Relaxed structures from a DFT study of Si on Hf's site in HfZrO4 (Pc); polar orthorhombic phase, Hf and Zr in alternate (001) planes

They can include metastable forms, forms that only their symmetry keeps from distorting, and reference structures, such as a clean host or a free molecule. Many lattices were held, and may come from another functional. Learned potentials proposed many of the starting structures, and made any amorphous part.

A supercell with the defect (23 Hf, 96 O, 1 Si and 24 Zr atoms, charge +1, net moment 1 μB), relaxed in HSE06:
144
Lattice="-5.2731 -10.1022 5.0861 -5.25 5.0511 -10.1482 5.2808 -5.0511 -10.1641" pbc="T T T"
Zr -0.151 -1.24 -17.736
O -1.201 -4.738 -16.608
O -1.395 0.201 -16.479
O -0.684 -2.152 -15.903
Hf 0.162 -3.927 -15.252
Hf -2.428 -1.166 -15.218
Si -3.233 -6.885 -14.444
O -3.785 -5.386 -14.079
O -3.824 -0.185 -13.968
O -1.187 0.203 -13.95
O -1.121 -4.77 -13.863
O -4.413 -7.758 -13.582
O -1.971 -7.277 -13.491
O -4.518 -2.951 -13.432
O 0.755 -2.831 -13.432
O -1.927 -2.136 -13.397
Zr -0.142 -6.201 -12.725
Zr -2.706 -3.872 -12.732
Zr 2.461 -3.866 -12.688
Zr -0.137 -1.186 -12.687
Zr -2.78 1.176 -12.687
Zr -5.52 -6.165 -12.593
Zr -2.722 -9.071 -12.548
O -4.036 -5.221 -11.458
O -4.038 -10.281 -11.396
O 1.203 -5.237 -11.426
O -1.416 -4.898 -11.388
O 3.838 -4.886 -11.398
O -4.03 -0.174 -11.422
O -1.41 0.199 -11.395
O -1.405 -9.998 -11.345
O -0.766 -7.311 -10.955
O -3.389 -7.9 -10.92
O -6.004 -7.251 -10.867
O -3.321 -2.853 -10.904
O 1.923 -2.862 -10.874
O -5.976 -2.205 -10.9
O -0.709 -2.202 -10.881
O -3.358 2.243 -10.904
Hf -2.444 -6.244 -10.156
Hf -2.434 -1.187 -10.154
Hf -5.067 1.185 -10.171
Hf -2.455 -11.346 -10.077
Hf -5.09 -8.932 -10.12
Hf 0.211 -8.913 -10.124
Hf 2.804 -6.265 -10.12
Hf 0.186 -3.872 -10.149
Hf -5.037 -3.839 -10.141
O -6.454 0.185 -8.963
O -3.82 -10.261 -8.879
O -1.177 -9.914 -8.86
O -3.822 -5.229 -8.908
O 1.451 -5.209 -8.899
O -1.19 -4.874 -8.893
O 4.098 -4.867 -8.872
O -6.451 -4.845 -8.853
O -3.813 -0.153 -8.908
O -1.178 0.177 -8.881
O -4.558 -7.903 -8.354
O 0.733 -7.866 -8.416
O -1.922 -7.24 -8.38
O 0.722 -2.86 -8.357
O -4.503 -2.832 -8.407
O -1.906 -2.178 -8.355
O -4.536 2.19 -8.375
O -1.908 -12.3 -8.33
O -7.189 -7.221 -8.328
O 3.344 -7.23 -8.33
O -7.143 -2.164 -8.34
Zr -5.386 -1.086 -7.656
Zr -0.13 -11.261 -7.602
Zr -2.776 -8.917 -7.592
Zr -5.421 -6.241 -7.601
Zr -0.143 -6.235 -7.636
Zr -2.792 -3.86 -7.637
Zr 2.468 -3.87 -7.596
Zr -7.996 -3.822 -7.607
Zr -0.141 -1.18 -7.607
Zr -2.761 1.177 -7.601
Zr 2.509 -8.98 -7.532
O 1.063 -10.091 -6.463
O -4.065 -10.282 -6.319
O -1.479 -9.948 -6.305
O -4.034 -5.244 -6.339
O 1.21 -5.222 -6.344
O -9.31 -5.144 -6.314
O -1.427 -4.857 -6.34
O -6.689 -4.828 -6.263
O -3.952 -0.199 -6.348
O -1.369 0.2 -6.321
O -0.739 -7.261 -5.851
O -5.646 -2.241 -5.867
O -0.702 -12.316 -5.786
O -3.369 -7.899 -5.798
O 1.918 -7.876 -5.776
O -5.992 -7.226 -5.772
O -3.42 -2.836 -5.784
O 1.894 -2.841 -5.8
O -0.76 -2.214 -5.811
O -3.362 2.195 -5.812
O -8.554 -2.666 -5.663
Hf 0.086 -14.05 -5.109
Hf -2.462 -11.291 -5.059
Hf -5.09 -8.928 -5.07
Hf 0.159 -8.898 -5.109
Hf -2.44 -6.229 -5.088
Hf 0.165 -3.88 -5.079
Hf -2.432 -1.144 -5.074
Hf -7.721 -6.23 -5.03
Hf -5.065 -3.989 -5.001
O -3.82 -10.284 -3.795
O -1.197 -9.918 -3.787
O -3.812 -5.259 -3.803
O -9.097 -5.184 -3.774
O -1.187 -4.895 -3.83
O -3.829 -0.182 -3.817
O -1.189 0.173 -3.794
O -6.451 -4.901 -3.725
O -1.892 -12.309 -3.265
O -4.562 -7.936 -3.258
O -1.906 -7.251 -3.302
O -4.583 -2.887 -3.254
O 0.701 -2.86 -3.288
O -1.924 -2.182 -3.279
O -7.194 -7.227 -3.249
Zr -0.14 -6.265 -2.551
Zr -2.801 -8.899 -2.522
Zr -5.401 -6.289 -2.464
Zr -2.788 -3.857 -2.535
Zr -0.157 -1.195 -2.522
O -4.046 -5.221 -1.252
O -1.405 -4.876 -1.303
O -4.043 -10.288 -1.227
O -1.438 -9.92 -1.226
O -3.367 -7.889 -0.721
O -5.986 -7.273 -0.674
O -3.353 -2.851 -0.734
O -0.727 -2.183 -0.717
Hf -2.486 -11.281 0.045
Hf -5.068 -8.933 0.046
Hf -2.446 -6.201 -0.009
O -3.817 -10.265 1.301
O -3.814 -5.24 1.252
O -4.527 -7.923 1.86
